Relaxed surfaces of GdNi5 (P6/mmm)

Miller indices refer to the conventional cell with roughly a = 4.9 Å, c = 3.9 Å. A slab's termination, or an adsorbate's site, needn't be the most stable one. Unless it was free, the lattice is the bulk crystal's, which may come from another functional.

A (0001) slab with H added as an adsorbate (Gd2HNi10, net moment 10.9 μB), relaxed in RPBE with the first 6 atoms held:
13
Lattice="4.9577 0 0 -2.4789 4.2935 0 0 0 21.4254" pbc="T T F"
Ni 2.479 0 6.519
Ni -1.239 2.147 6.519
Ni 1.239 2.147 6.519
Gd 0 0 8.462
Ni 2.479 1.431 8.462
Ni 0 2.862 8.462
Ni -1.239 2.147 10.418
Ni 2.479 0 10.494
Ni 1.239 2.147 10.494
Gd 0 0 12.33
Ni 2.585 1.492 12.469
Ni -0.106 2.801 12.469
H -1.239 2.146 13.518

A (0001) slab with H added as an adsorbate (Gd2HNi10, net moment 11.2 μB), relaxed in RPBE with the first 6 atoms held:
13
Lattice="4.9577 0 0 -2.4789 4.2935 0 0 0 21.4254" pbc="T T F"
Ni 2.479 1.431 6.478
Ni 0 2.862 6.478
Gd 0 0 6.59
Ni 2.479 0 8.462
Ni -1.239 2.147 8.462
Ni 1.239 2.147 8.462
Ni 0 2.862 10.436
Ni 2.479 1.431 10.458
Gd 0 0 10.579
Ni 2.479 0.008 12.424
Ni 1.246 2.143 12.424
Ni 3.711 2.143 12.424
H 0 2.861 13.355

A (0001) slab with N added as an adsorbate (Gd2NNi10, net moment 11.9 μB), relaxed in RPBE with the first 6 atoms held:
13
Lattice="4.9577 0 0 -2.4789 4.2935 0 0 0 21.4254" pbc="T T F"
Ni 2.479 1.431 6.478
Ni 0 2.862 6.478
Gd 0 0 6.59
Ni 2.479 0 8.462
Ni -1.239 2.147 8.462
Ni 1.239 2.147 8.462
Ni 2.479 1.431 10.425
Ni 0 2.862 10.456
Gd 0 0 10.578
Ni -1.201 2.169 12.494
Ni 1.201 2.169 12.494
Ni 0 4.25 12.494
N 2.479 1.431 13.444
